Relaxed structures: amorphous As39Ge8Te53

A learned potential made each cell by melting and quenching, and DFT then relaxed it at 0 K.

A cell of the glass, with its volume free (As38Ge8Te52), relaxed in r2SCAN+rVV10:
98
Lattice="14.7104 0 0 0 14.7104 0 0 0 14.7104" pbc="T T T"
Te 11.781 3.077 0.119
As 0.985 2.674 0.216
As 12.53 6.915 0.175
As 9.098 6.774 0.69
Te 4.822 7.756 0.724
Ge 13.668 1.398 0.81
Te 7.38 8.829 0.808
Te 2.136 12.779 1.064
As 4.596 1.503 1.22
Ge 7.172 13.509 1.276
As 14.44 4.502 1.443
Te 9.357 12.104 1.838
As 14.317 12.803 1.786
Te 1.875 6.016 1.872
As 2.357 2.088 2.156
Te 5.45 3.718 2.28
As 14.034 8.6 2.866
As 13.631 0.194 2.99
As 8.245 2.16 3.028
Te 4.123 9.311 2.989
Te 5.408 14.391 3.039
As 10.575 1.096 3.127
Te 9.449 4.499 3.24
Te 10.459 8.48 3.238
As 12.331 10.374 3.329
As 12.485 6.72 3.44
As 2.862 4.158 3.494
Ge 0.953 1.128 3.991
Te 6.779 6.487 4.116
Te 1.606 11.101 4.43
Te 11.669 3.154 4.459
As 0.795 8.622 4.796
Te 0.367 3.453 4.907
Te 10.294 13.904 4.934
As 4.971 8.136 5.176
As 7.664 14.217 5.18
As 5.531 2.433 5.365
As 7.948 1.948 5.459
Te 2.49 14.518 5.507
As 12.332 10.609 5.766
Te 14.229 12.426 5.831
Ge 5.798 4.868 5.978
Te 12.88 6.534 6.025
Te 3.454 6.123 6.081
As 7.748 10.314 6.234
Te 9.531 8.421 6.578
As 13.881 8.882 6.62
Te 12.405 1.213 7.16
Te 9.477 5.068 7.322
Te 2.618 2.346 7.552
Te 9.353 11.875 7.573
Te 7.162 13.651 7.743
Te 5.268 1.527 7.883
As 6.124 9.398 7.98
As 4.506 11.325 7.953
Te 6.911 5.478 8.255
Te 2.317 9.771 8.25
As 12.857 3.397 8.639
Ge 13.591 0.057 9.213
As 13.117 10.793 9.16
Ge 10.473 3.688 9.301
Te 1.431 13.912 9.293
Te 9.204 8.215 9.428
Te 3.305 4.331 9.514
Te 12.278 7.178 9.636
Ge 0.774 11.385 9.634
Te 8.968 1.586 9.68
As 7.611 10.29 9.746
Te 0.222 6.233 10.125
Te 12.133 12.909 10.353
Te 3.719 7.849 10.546
Te 4.577 12.109 10.458
Te 13.521 2.089 10.842
As 7.2 3.165 10.937
As 12.737 9.273 11.14
Te 8.088 13.251 11.267
As 3.17 2.679 11.528
Te 10.364 5.106 11.495
As 0.332 8.425 11.586
Te 5.475 1.389 11.862
As 6.909 9.227 11.882
As 4.533 9.942 11.974
As 0.394 13.884 12.16
Te 0.958 11.288 12.261
Te 5.262 6.209 12.367
As 8.935 3.21 12.71
Ge 7.577 11.341 12.999
As 9.791 14.064 13.084
Te 3.244 4.563 13.359
Te 10.546 8.062 13.589
Te 2.416 14.626 13.712
As 13.496 4.872 13.843
As 9.805 11.729 14.041
Te 14.699 8.225 14.233
Te 13.172 13.787 14.299
Te 7.607 4.813 14.396
Te 5.599 12.038 14.541
Te 8.283 0.786 14.684

A cell of the glass, with its volume free (As40Ge8Te54), relaxed in r2SCAN+rVV10:
102
Lattice="14.836 0 0 0 14.836 0 0 0 14.836" pbc="T T T"
Te 7.675 8.4 0.095
Te 8.406 2.001 0.27
As 6.101 10.533 0.333
As 14.809 12.844 0.532
Ge 3.068 0.323 0.833
Te 14.411 8.993 0.924
Te 10.246 5.582 0.962
As 1.043 5.682 1.132
Te 11.892 10.157 1.421
Te 5.352 13.993 1.415
As 4.347 9.364 1.708
Te 13.82 4.197 1.806
Te 13.867 0.048 1.889
Te 2.833 3.951 2.1
Te 2.804 11.439 2.146
As 12.252 6.132 2.607
As 7.55 8.085 2.667
Te 10.254 13.011 2.802
Te 6.384 4.416 2.927
Ge 8.562 5.872 2.921
As 5.333 6.94 2.947
Te 1.727 14.724 3.016
As 0.684 10.101 3.076
Te 10.709 2.598 3.376
As 12.362 11.577 3.576
Te 1.666 7.945 4.201
Te 6.725 11.364 4.164
Te 7.851 0.178 4.381
As 11.799 4.691 4.584
Te 11.07 9.791 5.044
As 8.901 12.675 5.024
Te 4.052 0.619 5.067
Te 0.303 2.898 5.083
Te 9.652 6.018 5.286
Te 5.398 7.743 5.493
As 7.598 9.255 5.506
As 9.882 1.494 5.604
Te 3.528 10.714 5.895
Te 11.565 14.309 6.049
As 14.313 10.783 6.177
Te 7.147 3.237 6.349
Te 1.438 12.551 6.413
As 2.406 2.137 6.587
Ge 0.766 8.722 6.588
Te 3.362 4.597 6.828
Ge 5.976 0.932 6.94
Te 13.891 6.867 7.134
As 5.409 12.102 7.14
As 10.916 10.765 7.524
As 14.406 2.96 7.626
Te 11.809 3.341 7.611
Te 7.006 10.159 7.958
As 10.427 8.413 8.204
Te 14.554 0.371 8.31
As 13.28 10.717 8.418
As 11.712 0.567 8.461
Te 2.562 9.034 8.486
Te 7.893 14.263 8.464
Ge 4.716 3.785 8.942
As 7.156 3.947 8.856
Te 7.008 6.596 8.861
Te 4.182 1.242 9.023
As 9.28 1.641 8.977
As 12.828 8.327 9.052
Te 4.244 12.363 9.532
Te 1.522 3.954 10.335
Te 11.259 13.32 10.323
As 10.567 5.375 10.419
As 9.535 9.025 10.444
Te 0.663 12.796 10.451
Te 13.15 5.054 10.645
Te 0.767 8.237 10.614
Ge 6.3 13.58 10.563
As 3.989 4.215 11.234
As 13.577 1.55 11.318
Te 9.767 1.319 11.481
As 4.352 6.646 11.524
As 6.877 6.642 11.515
Te 11.48 10.411 11.587
Ge 13.446 13.897 11.679
As 1.217 1.717 11.782
As 7.34 4.217 11.886
Te 7.388 11.638 11.893
Te 5.55 0.713 12.095
As 10.096 7.181 12.073
Te 0.973 10.564 12.121
As 9.749 3.9 12.23
Te 12.46 8.036 12.952
Te 4.599 10.238 13.029
As 13.297 5.132 13.257
As 1.003 5.083 13.505
Te 12.501 2.574 13.599
As 12.896 12.615 13.743
Te 8.802 13.047 13.832
Te 1.801 13.897 13.755
As 0.954 2.663 14.067
Te 4.116 6.316 14.126
Ge 6.908 0 14.276
Te 6.795 4.18 14.523
As 3.027 8.709 14.567
As 3.367 2.621 14.733
Te 11.52 14.581 14.753

A cell of the glass, with its volume free (As38Ge8Te52), relaxed in r2SCAN+rVV10:
98
Lattice="14.6298 0 0 0 14.6298 0 0 0 14.6298" pbc="T T T"
Te 7.25 5.836 0.253
Te 10.459 14.161 0.27
Te 6.742 11.555 0.418
Te 11.958 4.891 0.614
As 8.093 8.313 0.632
As 4.11 11.573 0.67
Te 2.226 6.381 0.844
Te 10.71 7.986 0.81
As 10.289 10.668 0.792
Ge 12.702 11.249 0.789
As 4.333 9.081 0.853
Te 14.005 9.067 1.474
As 2.166 0.502 1.705
Te 4.767 3.475 1.834
Te 9.156 3.515 1.757
As 0.866 3.751 2.121
Te 1.322 12.68 2.114
As 14.571 1.436 2.369
As 2.648 8.455 2.587
Te 13.188 12.96 2.736
Ge 6.957 2.447 2.92
Te 13.4 5.226 2.902
Te 6.416 14.495 2.969
Te 10.865 1.763 3.1
Te 7.718 9.066 3.145
As 10.139 10.388 3.257
As 4.387 7.133 3.786
Te 9.712 12.857 3.944
Te 3.786 11.054 4.233
As 0.155 10.395 4.298
Ge 4.366 3.522 4.397
As 7.444 5.466 4.564
Te 11.008 7.27 4.862
Te 2.764 5.482 5.048
Te 3.102 1.331 5.135
As 11.268 3.122 5.33
As 6.657 3.227 5.297
Te 0.33 7.923 5.254
Ge 9.738 5.07 5.448
Te 5.891 14.329 5.625
Te 4.762 8.912 5.709
As 1.675 11.728 5.732
Te 12.901 11.019 5.995
Te 7.801 12.205 6.151
Te 9.687 1.431 6.599
As 7.733 8.928 6.609
Te 14.254 2.102 6.781
Te 6.642 6.475 6.897
Te 10.324 8.846 7.144
As 14.162 9.178 7.425
As 1.886 10.011 7.51
As 2.802 2.207 7.635
Te 13.757 4.66 7.685
Te 9.91 5.203 8.064
Te 5.528 11.697 8.093
Te 5.312 2.387 8.483
Te 1.556 5.709 8.51
As 8.99 2.81 8.73
Te 2.31 14.49 8.74
Te 12.455 13.397 8.879
Ge 14.414 0.569 8.95
As 7.096 9.807 8.952
Te 9.525 11.437 9.044
Te 4.84 4.976 9.627
Te 1.596 11.379 9.75
Te 4.752 8.251 9.798
As 11.179 2.66 9.927
Te 12.356 7.173 9.857
Te 8.387 14.612 10.228
Ge 11.029 0.21 10.527
As 13.177 9.575 10.497
As 0.948 9.02 10.742
As 7.055 4.704 11.042
Te 14.165 1.827 11.234
As 1.928 2.978 11.236
Te 1.188 5.496 11.269
Te 8.788 7.919 11.267
Te 9.713 11.192 11.919
Te 5.443 9.863 11.978
As 11.118 6.966 12.204
Ge 8.339 1.61 12.344
Te 10.256 3.386 12.263
As 6.689 6.741 12.427
Ge 11.242 13.326 12.543
Te 4.808 14.392 12.588
Te 6.08 2.876 12.675
Te 3.481 11.928 12.715
As 12.203 9.135 12.784
As 7.152 13.046 12.868
As 1.218 9.496 13.141
Te 13.616 12.311 13.149
As 2.427 2.832 13.644
As 3.19 7.957 13.571
As 14.118 7.847 13.781
As 1.499 0.541 13.928
As 8.024 0.232 14.341
As 0.187 3.786 14.372
As 13.856 1.439 14.581

A cell of the glass, with its volume free (As40Ge8Te54), relaxed in r2SCAN+rVV10:
102
Lattice="14.9027 0 0 0 14.9027 0 0 0 14.9027" pbc="T T T"
As 3.408 3.874 0.418
Ge 4.717 14.114 0.662
Te 4.554 7.767 0.765
Te 13.559 10.267 0.755
Te 4.59 11.47 0.921
Ge 12.69 2.168 1.131
As 10.763 7.635 1.327
Te 10.112 1.577 1.491
As 2.58 0.071 1.563
As 2.156 11.178 1.809
Te 6.929 4.879 1.946
Te 9.363 12.003 1.947
As 10.615 5.221 1.967
Te 13.157 4.539 2.144
As 4.357 5.467 2.143
Te 6.702 0.054 2.167
As 2.468 2.475 2.279
Ge 2.711 8.822 2.264
Te 0.676 7.192 2.396
Te 8.465 8.253 2.504
Te 11.707 13.507 2.519
Te 14.196 0.577 2.681
As 13.51 11.617 3.06
As 4.391 2.915 3.786
Ge 9.662 10.242 3.794
Te 2.918 14.004 3.916
Ge 5.051 0.573 4.132
Te 9.921 2.71 4.068
As 6.26 11.976 4.198
As 5.988 9.55 4.44
Te 7.277 5.886 4.513
Te 12.164 9.894 4.531
Te 3.422 9.279 4.759
As 13.61 1.958 4.878
As 10.021 0.439 5.383
Te 11.384 6.539 5.386
Te 0.126 8.339 5.524
As 13.952 5.918 5.631
Te 8.547 11.962 5.611
Te 2.606 5.595 5.723
As 12.44 0.089 6.022
As 3.643 3.227 6.14
Te 6.373 3.746 6.138
Te 0.928 1.647 6.259
As 5.096 12.511 6.338
Te 6.08 0.094 6.477
Te 8.687 8.13 6.945
As 6.247 9.186 6.923
Te 0.472 13.609 6.87
As 10.427 4.706 7.106
As 12.662 3.646 7.314
As 9.652 1.436 7.638
As 6.926 11.442 7.683
As 14.303 6.956 7.837
Te 10.246 10.131 8.037
As 12.087 1.375 8.139
Te 14.304 11.108 8.099
As 1.782 6.222 8.169
Te 3.036 10.284 8.572
Te 1.334 3.738 9.002
As 1.968 13.88 9.013
Te 9.312 14.051 8.952
Te 6.988 4.542 9.057
Te 11.992 12.964 9.085
Te 10.582 5.793 9.51
As 4.737 5.936 9.509
Te 13.236 4.786 9.649
As 1.224 11.662 9.929
As 5.979 8.058 9.97
Te 6.622 0.298 10.156
Te 0.604 0.662 10.537
Te 4.277 1.756 10.489
Te 8.798 9.375 10.599
As 4.193 9.515 10.828
As 5.39 11.708 10.757
Ge 13.212 14.404 10.991
Te 0.438 8.251 11.06
Te 7.978 4.006 11.643
As 9.033 11.779 11.634
Te 1.822 4.274 11.742
As 4.165 5.557 11.877
As 11.798 1.335 11.96
Ge 5.484 3.49 12.073
Te 12.996 9.295 12.134
Te 3.331 12.623 12.148
As 13.815 12.569 12.444
Te 6.81 8.064 12.461
As 6.828 14.411 12.718
Te 12.073 6.711 12.777
As 6.806 11.895 12.776
As 4.438 14.831 13.178
Te 2.125 8.154 13.311
Te 10.413 14.715 13.507
Te 13.703 2.236 13.593
Te 10.332 10.653 13.627
As 9.784 7.177 13.946
Ge 12.09 12.589 14.248
Te 0.474 13.722 14.246
Te 9.829 4.544 14.404
Te 5.631 2.685 14.557
Te 0.64 6.211 14.637
As 0.943 11.095 14.553

A cell of the glass, with its volume free (As38Ge8Te52), relaxed in r2SCAN+rVV10:
98
Lattice="14.6386 0 0 0 14.6386 0 0 0 14.6386" pbc="T T T"
As 10.486 13.329 0.033
As 5.899 2.008 0.213
Te 4.68 13.529 0.177
Te 11.359 5.223 0.269
Ge 9.537 2.09 0.387
Te 7.356 6.124 0.604
Te 3.598 7.497 0.719
As 6.366 9.755 0.717
As 12.805 1.711 0.764
As 10.091 8.946 0.826
As 12.191 10.272 0.811
As 2.573 3.548 1.266
As 14.321 6.741 1.467
Te 8.103 0.557 1.87
As 11.112 3.197 1.892
As 4.938 3.511 1.953
Te 2.006 1.083 2.12
Ge 10.951 7.035 2.11
Te 7.55 11.648 2.051
Ge 1.636 7.917 2.366
Te 12.342 14.348 2.448
As 5.456 8.267 2.461
As 8.052 4.933 2.858
As 3.238 11.456 2.909
As 9.228 9.816 3.004
Te 0.873 10.31 3.064
As 12.989 7.721 3.292
Ge 1.805 4.233 3.53
Te 13.867 3.764 3.582
As 5.365 14.158 3.816
Ge 4.912 1.97 3.946
As 9.341 6.739 3.946
Te 11.253 11.205 3.871
As 5.949 5.236 4.153
As 14.03 0.353 4.363
Te 4.546 9.759 4.443
Te 2.23 6.574 4.555
Te 2.884 13.425 4.64
As 9.065 13.466 4.872
As 13.273 5.913 5.01
Te 2.717 2.541 5.294
Te 14.357 12.6 5.306
Te 6.762 3.076 5.474
Te 10.781 5.201 5.547
Te 9.829 1.139 5.868
Te 6.14 7.18 5.981
Te 6.748 14.195 6.045
As 12.364 0.726 6.33
Te 8.11 10.146 6.291
As 9.955 11.969 6.681
Te 12.302 9.384 7.12
Te 4.251 11.868 7.183
Te 1.795 9.123 7.256
Te 12.881 2.992 7.565
Te 4.11 5.303 7.842
As 7.954 6.531 7.751
Te 13.054 13.374 7.971
As 10.818 7.648 8.443
Te 2.197 0.399 8.485
As 8.566 8.81 8.541
As 2.021 12.424 8.524
Ge 14.291 8.572 8.57
As 5.243 10.228 8.941
Te 8.779 13 8.916
Te 4.829 1.096 9.025
Te 14.002 6.002 9.127
Ge 6.235 5.605 9.308
As 3.306 8.673 9.38
Te 7.518 3.297 9.5
As 11.384 2.463 9.739
Te 2.879 3.986 9.971
Te 11.106 13.892 10.084
Te 9.865 4.67 10.496
As 5.123 12.02 10.619
Te 14.333 10.098 10.693
As 11.133 8.433 10.807
As 2.693 12.226 10.898
As 2.227 9.849 11.316
Te 13.197 2.835 11.52
Te 12.533 6.256 11.461
As 5.052 0.53 11.624
Te 5.546 6.693 11.603
Te 7.732 0.732 11.702
Te 2.721 6.135 11.695
Te 8.841 7.525 11.812
As 5.543 10.268 12.271
Te 8.196 10.549 12.39
Te 13.92 14.44 12.404
Te 1.694 1.4 12.511
Te 4.408 2.886 12.732
Te 11.617 11.502 13.134
As 11.256 0.843 13.577
Te 7.707 3.721 13.79
Te 7.96 13.286 13.775
Te 0.529 12.481 14.114
Te 13.74 8.494 14.204
As 4.399 10.905 14.365
Ge 2.219 14.391 14.483

A cell of the glass, with its volume free (As40Ge8Te54), relaxed in r2SCAN+rVV10:
102
Lattice="14.7343 0 0 0 14.7343 0 0 0 14.7343" pbc="T T T"
Te 8.404 8.267 0.337
Te 5.301 11.92 0.286
Te 8.3 2.479 0.535
As 1.321 10.642 0.51
Te 3.904 8.083 0.653
As 6.751 13.99 0.991
Te 1.532 14.299 1.284
Te 3.828 4.336 1.383
Ge 4.593 1.752 1.542
Ge 6.265 7.983 1.777
Te 12.65 3.716 1.935
Te 10.827 0.226 2.019
Te 0.191 5.295 2.268
Te 12.79 12.746 2.441
Te 11.979 8.096 2.562
As 9.406 8.279 2.836
Te 0.084 10.421 2.832
Te 6.744 2.353 3.002
Te 8.235 12.91 2.973
As 6.323 5.835 3.079
As 2.907 0.896 3.16
Te 6.359 10.037 3.394
Te 8.885 5.728 3.558
As 2.571 11.955 3.666
As 3.802 9.772 3.831
As 10.225 1.83 3.997
Te 14.709 2.133 4.095
As 4.255 13.822 4.122
Ge 11.764 6.192 4.567
As 7.181 14.422 4.939
Ge 12.309 12.488 5.024
Te 14.372 6.484 5.122
As 0.313 14.432 5.091
Ge 12.351 1.77 5.252
As 3.345 4.535 5.263
Te 5.18 6.544 5.356
Te 4.853 2.439 5.547
Te 9.914 11.737 5.567
As 9.411 0.418 5.89
Te 13.952 10.555 5.913
As 4.18 10.224 6.213
As 2.303 11.874 6.166
Te 10.542 8.097 6.265
As 12.978 14.412 6.45
As 3.679 13.932 6.546
Te 11.693 3.759 6.844
Te 6.894 12.446 6.813
As 1.655 0.626 6.932
As 14.348 4.443 6.884
Te 2.751 8.153 6.95
Te 8.054 2.408 7.053
As 12.409 9.298 7.688
Te 2.554 4.819 7.76
Te 8.629 6.51 7.923
Te 7.077 8.845 8.121
Te 11.116 11.508 8.262
Te 6.151 5.078 8.771
Te 1.337 9.659 8.805
Te 0.832 13.647 8.771
Te 14.331 6.042 9.02
As 6.176 0.815 9.133
Ge 7.686 13.597 9.067
As 9.411 2.33 9.389
Te 10.156 14.561 9.418
Te 3.268 2.254 9.489
As 14.037 2.464 9.553
As 5.092 7.808 9.57
Te 11.769 5.612 9.939
Te 3.806 10.525 9.86
As 13.952 0.181 10.561
Te 13.147 11.417 10.561
Te 4.318 14.556 10.78
As 7.536 1.804 10.925
As 1.233 3.054 11.033
Te 7.212 11.857 10.957
As 12.165 3.197 11.055
As 6.437 4.01 11.126
Te 10.074 8.826 11.283
As 12.742 8.913 11.258
As 9.844 11.459 11.375
Te 2.511 6.674 11.6
Te 6.362 8.156 11.88
As 1.232 8.918 12.097
Te 8.621 4.957 12.243
As 0.847 0.945 12.302
As 2.017 12.629 12.337
As 3.21 10.394 12.489
Te 11.879 0.425 12.83
As 13.534 4.079 12.916
Ge 4.573 6.807 13.2
Te 4.646 0.991 13.623
As 5.12 4.402 13.688
Te 14.538 12.153 13.703
As 13.836 1.792 13.936
Te 12.726 8.852 13.894
Te 10.011 11.677 14.004
Te 8.849 14.171 13.986
Ge 3.351 13.542 14.285
Te 11.569 4.928 14.452
As 0.549 8.414 14.45
Te 1.457 4.187 14.6
As 7.424 4.873 14.609
